Relaxed structures: LuRu on amorphous HfSiO4

The learned potential PET-MAD made the oxide and the electrode by melting and quenching. DFT then relaxed the atoms toward forces of 0.1 eV/Å.

A periodic stack of oxide and electrode (Hf19Lu28O76Ru28Si19), relaxed in r2SCAN:
170
Lattice="10.5 0 0 0 10.5 0 0 0 25.0846" pbc="T T T"
O 6.957 5.234 0.034
O 2.891 5.522 0.124
Si 2.438 9.804 0.212
Si 6.53 3.675 0.292
O 7.017 7.909 0.413
Si 9.831 10.25 0.845
O 6.222 0.043 0.915
O 10.139 5.97 0.85
Si 3.314 6.915 0.856
O 1.014 10.178 1.043
O 4.907 6.727 1.06
O 3.532 10.475 1.185
O 2.841 3.181 1.318
O 9.17 9.005 1.577
O 7.099 3.208 1.714
O 9.541 1.058 1.764
Si 4.94 0.147 1.97
Hf 7.257 8.962 2.095
O 10.452 3.205 2.301
O 2.654 7.128 2.273
Hf 10.41 5.165 2.641
O 4.928 1.486 2.833
Si 2.88 3.554 2.889
Hf 0.748 1.147 2.953
Hf 8.52 2.679 2.954
O 5.211 9.389 2.99
O 1.868 4.776 3.141
O 7.641 0.287 3.399
O 7.15 7.502 3.354
O 2.372 2.166 3.643
O 8.852 4.544 3.726
O 4.176 3.914 3.764
Hf 2.729 6.47 4.15
O 0.85 10.124 4.081
O 0.5 6.525 4.202
O 9.968 1.756 4.434
Hf 4.274 1.868 4.679
O 4.651 6.843 4.728
Si 7.238 0.864 4.83
O 7.365 2.51 4.761
O 2.72 8.364 4.768
Si 7.291 7.221 4.916
Hf 4.642 8.932 5.123
O 8.834 7.629 5.239
O 6.872 5.693 5.317
O 3.307 0.255 5.426
O 5.772 0.448 5.366
Si 10.226 6.91 5.572
O 6.479 8.267 5.908
Hf 1.632 9.672 5.864
O 8.318 0.45 6.031
Si 9.73 1.357 6.004
O 2.817 5.507 5.98
Hf 4.834 5.144 6.12
O 4.685 3.105 6.189
Hf 8.215 4.34 6.19
O 9.817 5.628 6.493
O 0.702 7.844 6.48
O 9.529 2.771 6.737
O 0.309 0.458 6.784
Lu 2.453 6.768 7.713
Lu 7.334 10.238 8.04
Lu 5.572 2.595 8.084
Lu 6.099 7.433 8.053
Ru 7.115 4.696 8.462
Lu 9.555 6.313 8.691
Lu 9.355 2.952 8.94
Lu 3.67 9.804 8.918
Ru 4.516 5.4 9.139
Lu 0.183 10.117 9.356
Lu 2.439 3.221 9.941
Ru 8.329 8.647 9.908
Ru 1.546 6.172 10.141
Ru 4.991 1.135 10.269
Ru 3.982 7.441 10.407
Ru 5.52 3.629 10.542
Ru 5.892 9.106 10.525
Lu 6.937 6.217 10.862
Lu 7.803 0.959 11.146
Ru 7.965 3.69 11.11
Ru 2.26 0.412 11.167
Ru 0.03 1.886 11.17
Ru 1.863 8.55 11.193
Ru 10.048 7.681 11.405
Lu 10.456 4.783 11.829
Lu 3.568 5.381 12.186
Ru 3.94 2.461 12.264
Ru 7.724 9.008 12.447
Ru 5.544 7.592 12.679
Lu 4.757 10.344 12.694
Lu 10.323 10.116 13.02
Ru 9.182 2.7 13.322
Lu 6.293 3.648 13.273
Lu 1.658 2.324 13.564
Ru 0.295 7.16 13.733
Lu 8.262 6.415 13.765
Lu 2.817 8.245 13.907
Lu 7.484 0.798 14.61
Ru 3.451 4.15 14.585
Ru 4.418 1.7 14.794
Ru 10.406 4.559 14.812
Ru 6.432 8.779 14.886
Ru 8.849 8.691 15.046
Lu 5.166 6.267 15.255
Ru 10.253 1.607 15.521
Ru 2.129 5.937 15.481
Ru 4.509 9.906 15.719
Ru 0.94 9.136 15.79
Ru 5.689 3.394 16
Lu 8.23 3.771 16.035
Lu 2.346 0.793 16.551
Lu 10.174 6.789 16.584
Lu 2.877 7.995 17.193
Lu 3.401 4.112 17.28
Lu 9.476 10.281 17.288
Lu 5.831 1.233 17.631
Hf 0.206 2.887 17.6
O 9.04 4.056 18.135
O 2.103 2.3 18.378
O 9.17 6.678 18.638
O 9.989 1.334 18.835
Si 8.493 5.176 19.147
O 6.906 5.206 19.217
O 3.682 3.85 19.51
O 7.635 0.593 19.67
O 5.821 2.326 19.86
Si 2.558 2.736 19.945
Si 9.11 1.23 20.182
Si 9.713 6.961 20.207
Hf 5.514 4.366 20.319
O 0.782 7.213 20.355
O 9.225 5.42 20.614
Si 6.373 1.022 20.669
O 1.356 3.525 20.686
O 8.896 2.701 20.814
O 5.241 10.396 20.755
O 3.068 1.572 20.935
O 8.83 8.089 20.929
O 9.691 0.174 21.224
O 4.401 5.8 21.265
O 6.358 7.534 21.391
O 1.74 9.632 21.555
O 6.601 4.255 21.945
Hf 1.738 7.645 22.049
Hf 3.62 10.419 21.983
O 7.02 1.427 22.121
Si 4.992 7.041 22.095
Si 7.724 7.998 22.144
O 3.787 8.187 22.079
Hf 8.112 3.28 22.544
Hf 1.013 3.708 22.631
Hf 0.265 10.472 22.838
O 1.181 5.846 22.894
O 7.405 9.373 22.903
O 0.263 1.939 23.005
O 8.293 6.903 23.186
O 9.635 4.397 23.341
O 0.315 8.234 23.331
O 4.887 0.29 23.489
O 5.345 6.756 23.644
O 2.632 3.425 23.731
O 2.235 10.474 23.848
Hf 6.725 0.394 23.931
Hf 9.995 6.347 24.013
O 7.223 2.582 24.328
O 9.37 10.488 24.414
O 2.798 8.217 25.047
O 4.94 3.662 25.071
Si 3.348 3.961 25.058
Si 6.127 6.655 25.064

A periodic stack of oxide and electrode (Hf19Lu28O76Ru28Si19), relaxed in r2SCAN:
170
Lattice="10.5 0 0 0 10.5 0 0 0 26.3629" pbc="T T T"
Si 1.762 7.562 0.047
O 5.856 1.59 0.232
Hf 5.7 3.675 0.233
O 8.7 8.567 0.24
O 8.852 0.96 0.369
O 4.934 7.371 0.486
O 1.791 8.965 0.941
Si 4.974 0.447 0.987
O 3.984 4.828 1.032
O 5.95 9.664 1.075
Hf 2.119 0.674 1.516
O 2.516 2.568 1.508
O 8.947 6.451 1.514
O 2.012 6.602 1.492
O 0.187 4.336 1.729
Si 5.389 8.264 1.721
O 6.668 4.544 1.912
Si 9.199 1.156 1.96
Hf 2.095 4.362 2.069
O 0.29 0.968 2.172
O 4.235 0.715 2.381
O 8.679 2.577 2.539
O 6.663 7.71 2.493
Hf 8.452 8.429 2.461
Hf 8.954 4.553 2.591
O 4.081 8.594 2.609
O 8.459 10.359 2.622
Hf 2.011 8.063 2.938
Si 5.981 4.82 3.389
O 4.886 6.034 3.416
O 10.442 8.141 3.386
O 2.142 10.004 3.581
O 5.206 3.448 3.777
O 2.092 4.044 4.02
O 9.85 5.197 4.235
Hf 4.234 10.1 4.238
O 7.201 5.129 4.404
O 2.84 7.156 4.497
O 8.25 8.444 4.62
Si 4.441 6.898 4.745
O 3.296 1.409 4.802
Si 9.835 8.436 4.894
O 5.179 8.357 4.952
O 5.763 0.565 5.126
Hf 4.893 2.452 5.405
Hf 1.571 0.515 5.55
Si 1.916 3.762 5.603
O 10.393 9.766 5.585
Si 10.128 5.576 5.761
O 10.309 7.231 5.899
O 4.876 5.951 5.991
O 1.087 2.437 6.136
O 1.068 5.015 6.252
Lu 6.735 9.319 6.272
O 3.356 3.712 6.401
O 6.247 3.318 6.635
Hf 6.82 5.28 6.625
O 8.932 5.163 6.779
Ru 2.826 10.291 7.57
Lu 0.306 8.778 7.652
Lu 3.75 5.648 7.931
Lu 1.812 2.171 8.44
Ru 4.888 8.779 8.488
Ru 6.612 7.133 8.605
Lu 6.149 2.54 8.674
Ru 6.688 10.361 8.955
Lu 9.155 5.548 9.06
Ru 2.495 8.232 9.15
Ru 8.427 8.642 9.066
Ru 6.196 5.044 9.681
Ru 1.115 10.445 9.87
Lu 9.077 1.037 9.986
Ru 1.803 6.117 10.036
Lu 4.008 0.116 10.467
Lu 3.816 3.716 11.029
Lu 4.469 7.148 11.042
Lu 10.354 7.971 10.974
Ru 6.174 1.819 11.348
Ru 7.585 3.777 11.257
Ru 8.011 6.337 11.336
Lu 7.02 9.326 11.456
Ru 1.885 1.686 11.59
Lu 0.135 3.882 11.807
Ru 2.112 5.907 12.337
Ru 10.398 0.23 12.36
Ru 4.821 9.125 13.004
Lu 2.067 9.217 13.074
Ru 8.974 8.99 13.267
Lu 8.207 1.623 13.392
Ru 2.434 3.874 13.526
Ru 8.414 4.505 13.457
Lu 4.128 1.314 13.621
Lu 7.04 7.045 13.737
Ru 1.062 1.652 14.064
Lu 5.646 4.144 14.053
Lu 10.391 6.627 14.052
Lu 3.749 6.868 14.604
Ru 10.366 3.657 14.931
Lu 6.35 9.783 15.243
Ru 2.248 0.185 15.591
Lu 9.982 9.89 15.599
Ru 2.79 3.071 15.842
Ru 1.723 8.143 15.817
Ru 6.41 2.154 15.921
Ru 8.867 2.021 16.099
Ru 5.904 6.458 16.099
Lu 8.028 4.72 16.282
Lu 1.498 5.355 16.482
Ru 4.345 1.136 16.865
Lu 4.743 4.196 17.329
Lu 0.982 1.815 17.366
Lu 3.598 8.89 17.583
Lu 7.029 1.471 18.336
Si 3.624 1.756 18.901
O 4.241 3.309 19.415
O 1.971 1.872 19.507
O 3.179 8.759 19.935
O 4.332 0.986 20.333
O 6.903 2.454 20.442
O 1.637 6.482 20.691
Si 2.935 7.439 20.835
O 4.298 6.573 20.93
Hf 5.024 2.818 21.235
O 9.813 2.025 21.269
Hf 1.245 2.045 21.394
Hf 3.706 10.08 21.632
O 1.352 4.086 21.881
Si 1.03 5.656 21.977
O 5.486 9.266 22.036
O 7.844 10.444 21.97
O 1.66 0.147 22.061
Hf 8.023 1.893 22.06
O 6.615 5.918 22.127
O 3.253 2.353 22.195
Si 5.048 6.059 22.289
O 10.032 6.098 22.277
O 2.747 8.184 22.327
O 4.505 4.513 22.442
O 5.907 1.821 22.827
Si 6.917 9.395 22.784
Hf 8.281 6.136 23.199
O 7.789 8.092 23.15
O 8.324 3.922 23.282
O 2.052 5.952 23.288
O 3.657 0.023 23.649
Hf 2.955 3.739 23.634
O 4.478 6.934 23.555
O 1.26 2.137 23.711
Si 2.894 7.31 23.826
Hf 1.549 10.47 24.135
O 8.366 1.586 24.166
O 10.194 9.911 24.336
O 6.645 10.059 24.339
Hf 5.088 1.041 24.533
Si 8.519 3.127 24.703
O 2.101 8.473 24.735
O 4.357 2.872 24.844
O 8.49 6.231 25.162
Si 0.929 2.644 25.273
Hf 8.548 10.244 25.284
O 9.961 3.252 25.406
O 1.943 3.877 25.395
O 5.352 5.25 25.383
O 2.939 6.564 25.545
O 7.434 3.565 25.771
O 1.27 1.161 25.911
O 0.291 7.07 25.96
O 3.777 0.259 26.271
Si 4.307 6.01 26.319
Si 9.227 6.999 26.354

A periodic stack of oxide and electrode (Hf19Lu28O76Ru28Si19), relaxed in r2SCAN:
170
Lattice="10.5 0 0 0 10.5 0 0 0 26.0526" pbc="T T T"
O 9.017 2.95 0.148
Hf 1.314 8.593 0.316
O 1.496 2.495 0.412
O 3.472 9.22 0.392
Si 8.456 8.295 0.526
Hf 7.263 3.498 0.791
O 5.178 6.94 0.752
O 8.078 9.849 0.817
Hf 10.38 3.871 1.19
O 3.894 1.153 1.265
O 1.03 10.223 1.317
O 2.188 7.216 1.478
O 6.791 1.582 1.764
O 8.234 7.308 1.756
Hf 1.843 1.338 1.985
O 8.532 4.528 2.045
Si 7.126 10.47 1.966
O 5.49 3.81 2.08
Hf 4.271 8.125 2.112
O 5.683 9.8 2.216
O 0.423 5.554 2.515
O 0.151 2.366 2.643
Hf 4.99 1.931 2.968
Si 1.7 6.528 2.991
O 3.411 6.264 3.185
O 3.048 2.456 3.313
Hf 8.918 6.167 3.27
O 3.111 9.247 3.291
O 8.08 10.429 3.311
O 0.843 7.991 3.425
Hf 5.289 5.274 3.532
O 5.588 7.39 3.472
O 1.342 0.379 4.018
O 7.163 5.674 4.116
Si 1.707 9.243 4.061
Hf 9.994 1.586 4.435
O 8.415 7.958 4.4
O 5.753 3.325 4.527
O 4.583 0.955 4.725
O 8.235 2.381 4.723
Si 8.322 9.555 4.681
O 1.686 5.955 4.752
O 9.589 5.234 5.057
Hf 2.76 1.816 5.317
Hf 6.449 7.464 5.324
O 9.593 10.305 5.305
Si 6.952 2.87 5.547
O 4.921 5.82 5.505
O 0.756 2.572 5.565
O 1.927 8.813 5.605
O 6.982 9.541 5.616
Hf 3.199 7.077 5.765
O 4.694 8.536 5.829
O 3.076 3.596 6.032
Hf 1.213 4.686 6.221
Si 8.674 5.21 6.408
O 7.452 4.09 6.527
O 6.379 1.788 6.619
Hf 5.221 10.414 6.635
O 7.847 6.586 6.721
O 3.171 0.716 6.995
Lu 4.552 4.603 7.34
O 9.895 4.837 7.43
Lu 1.984 9.324 7.696
Ru 4.612 8.047 7.946
Ru 2.711 6.19 8.151
Lu 7.16 7.573 8.576
Lu 6.678 2.021 8.792
Lu 3.308 1.46 9.238
Lu 0.261 5.808 9.158
Ru 5.583 10.173 9.397
Ru 0.358 1.085 9.714
Ru 2.857 4.107 9.693
Ru 0.45 9.152 9.895
Ru 4.788 6.082 10.132
Lu 8.456 10.08 10.297
Ru 9.066 7.375 10.478
Lu 3.141 8.357 10.67
Ru 0.964 3.137 10.838
Ru 5.149 3.595 10.753
Lu 7.323 5.25 10.966
Ru 5.945 7.983 11.095
Lu 8.8 2.568 11.547
Ru 10.088 5.129 11.781
Lu 5.955 0.864 11.897
Ru 0.534 7.662 11.978
Lu 0.947 0.224 12.157
Lu 2.558 5.06 12.191
Lu 8.04 8.061 12.886
Ru 4.881 9.119 13.027
Ru 5.87 3.415 13.202
Ru 8.74 0.422 13.404
Lu 5.373 6.214 13.383
Ru 8.329 4.923 13.659
Lu 0.453 3.046 13.844
Ru 0.003 6.313 14.035
Lu 2.517 8.124 14.015
Lu 3.592 1.312 14.142
Ru 10.265 9.157 14.18
Ru 7.853 2.461 14.404
Ru 1.856 5.173 15.02
Lu 6.503 10.327 15.019
Ru 3.994 3.873 15.068
Ru 8.278 7.061 15.321
Ru 1.421 0.231 15.444
Ru 6.449 4.958 15.532
Ru 5.714 7.882 15.609
Lu 9.526 0.782 16.139
Lu 9.269 4.526 16.091
Ru 3.616 8.953 16.328
Lu 0.317 7.698 16.365
Lu 3.897 6.142 16.671
Lu 6.199 2.783 16.893
Lu 2.118 2.951 16.85
Ru 4.022 1.073 17.024
Lu 7.245 6.683 17.668
Lu 1.982 10.054 17.978
Lu 5.439 9.477 18.239
O 2.639 3.466 19.051
O 0.134 4.417 19.128
Hf 4.098 1.885 19.328
O 6.879 8.208 19.261
O 8.405 3.188 19.627
O 8.225 5.859 19.634
O 5.843 2.854 19.739
Si 9.194 4.578 19.916
Si 1.494 4.063 20.032
O 5.043 0.099 20.32
Si 7.212 2.578 20.546
O 7.445 0.982 20.777
O 1.937 5.426 20.775
Hf 7.268 7.32 20.937
O 1.177 2.906 21.113
Si 6.231 0.116 21.427
O 9.614 4.629 21.454
O 5.601 6.511 21.578
O 1.869 7.866 21.737
O 7.259 3.21 22.038
O 6.826 9.143 21.951
Si 1.885 6.307 22.14
O 1.659 0.627 22.247
O 8.747 7.005 22.249
O 3.522 2.497 22.304
Si 1.895 2.209 22.388
Si 9.498 5.651 22.698
O 5.808 0.665 22.917
O 3.293 5.965 22.935
Si 4.901 5.998 22.937
Hf 2.377 9.4 22.871
O 0.571 5.929 23.056
O 4.252 8.971 23.23
O 5.56 4.54 23.279
Si 7.117 3.91 23.496
O 8.432 4.853 23.693
O 1.307 2.849 23.763
Hf 4.625 2.349 23.943
Hf 5.974 9.229 23.938
O 5.521 6.935 24.163
O 1.548 8.882 24.453
O 3.506 0.868 24.724
O 6.635 2.845 24.652
O 3.475 3.586 25.001
Si 1.862 3.481 25.173
O 7.29 7.904 25.407
O 5.659 10.36 25.523
O 0.953 4.705 25.714
Si 6.22 6.628 25.667
O 6.87 5.198 25.817
Si 4.135 0.128 26.043
O 9.924 8.122 26.012
